Relaxed point defects in Mg3Al14O24 (Cm)

Each is one defect in a periodic cell, named by the atoms that it adds and removes. Nearby atoms may have rearranged, and its site needn't be the most stable one. Unless it was free, the lattice is the bulk crystal's, which may come from another functional.

One Mg vacancy (Al42Mg8O72, net moment 2 μB), relaxed in r2SCAN:
122
Lattice="-3.3432 5.6791 7.2884 -5.9431 2.8395 -7.2919 -21.1725 -2.8395 -14.5872" pbc="T T T"
Mg -26.177 -0.001 -20.374
O -24.373 -0.021 -17.213
Al -26.241 2.813 -17.01
Al -23.283 -1.442 -16.577
Al -23.311 1.403 -16.589
O -22.167 0.008 -16.016
O -23.903 1.42 -14.852
O -19.29 0.045 -14.703
Al -18.076 1.449 -14.313
Al -27.335 4.278 -14.341
Al -22.85 -0.037 -14.247
Al -24.443 2.83 -13.974
O -26.206 2.842 -13.676
O -21.567 -1.237 -13.453
O -21.589 1.268 -13.5
Al -20.238 0.017 -13.092
O -18.953 -1.273 -12.622
O -18.929 1.242 -12.544
O -23.626 2.846 -12.367
Al -16.116 2.83 -12.117
Al -25.422 5.678 -12.135
Al -17.795 -0.058 -11.865
Al -22.377 1.436 -11.816
Al -22.388 4.245 -11.815
Mg -19.397 2.837 -11.556
O -21.178 0.029 -11.288
O -16.539 -1.343 -11.179
O -16.506 1.296 -11.205
O -21.299 2.849 -11.222
O -25.831 4.189 -11.212
Al -15.209 -0.009 -10.611
Al -24.511 2.833 -10.588
O -23.204 1.587 -10.166
O -23.21 4.097 -10.166
O -13.922 1.247 -10.15
O -18.503 -0.008 -10.037
O -18.352 2.842 -9.963
Al -20.301 5.687 -9.707
Al -12.579 0.004 -9.408
Al -21.897 2.835 -9.386
Al -17.379 1.448 -9.321
Al -17.373 4.229 -9.318
Mg -14.282 2.842 -9.087
Mg -23.603 5.631 -9.065
O -16.155 0.001 -9.033
O -20.814 1.399 -8.832
O -11.536 1.436 -8.813
O -20.82 4.277 -8.828
O -16.203 2.838 -8.713
O -13.27 0.01 -7.638
O -17.949 1.395 -7.564
O -8.703 1.414 -7.554
O -22.507 2.84 -7.601
O -17.951 4.28 -7.564
O -13.365 2.838 -7.392
Mg -15.212 0.007 -7.292
Al -12.124 1.402 -7.029
Al -16.941 2.837 -6.958
Al -21.393 4.236 -7.046
Al -12.132 4.289 -7.04
Al -9.179 2.843 -6.684
Al -18.493 5.683 -6.679
O -20.314 2.846 -6.362
O -10.971 2.841 -6.371
O -20.257 5.679 -6.372
O -11.1 0 -6.305
O -6.343 1.237 -6.155
O -15.647 1.592 -6.2
O -15.647 4.092 -6.202
Al -14.295 2.84 -5.786
O -12.988 1.594 -5.26
O -12.992 4.087 -5.262
O -8.378 -0.011 -5.111
O -17.662 2.842 -5.122
O -8.419 2.846 -5.06
O -17.682 5.665 -5.065
Al -10.168 5.689 -4.846
Al -11.801 2.844 -4.579
Al -7.153 1.423 -4.515
Al -16.442 4.259 -4.521
Al -7.152 4.264 -4.514
Al -16.434 7.09 -4.525
Mg -13.451 5.69 -4.289
O -5.965 -0.03 -3.986
O -15.231 2.843 -4.007
O -6.08 2.842 -3.988
O -10.561 1.525 -3.908
O -10.571 4.169 -3.906
O -15.354 5.669 -3.931
Al -9.246 2.851 -3.32
O -7.973 1.583 -2.859
O -7.972 4.119 -2.853
O -17.267 4.402 -2.855
O -12.563 2.848 -2.744
O -12.416 5.689 -2.663
Al -5.071 0.019 -2.422
Al -6.574 2.844 -2.163
Al -11.424 4.284 -2.002
Al -11.408 7.107 -1.994
Mg -8.369 5.724 -1.778
O -10.213 2.838 -1.747
O -5.586 1.414 -1.514
O -5.557 4.248 -1.514
O -14.853 4.271 -1.522
O -10.278 5.67 -1.425
O -7.325 2.831 -0.363
O -2.763 1.43 -0.273
O -12.01 4.251 -0.259
O -7.411 5.64 -0.127
Mg -9.258 2.837 -0.011
Al -6.194 4.23 0.252
Al -10.966 5.717 0.339
O -5.162 2.836 0.977
O -9.706 4.41 1.087
Al -8.352 5.665 1.481
O -7.052 4.44 2.025
O -7.071 6.954 1.955
O -2.428 2.847 2.17
Al -5.913 5.734 2.72
O -4.632 4.365 3.342
O -6.646 5.673 4.526
O -4.321 5.672 5.491
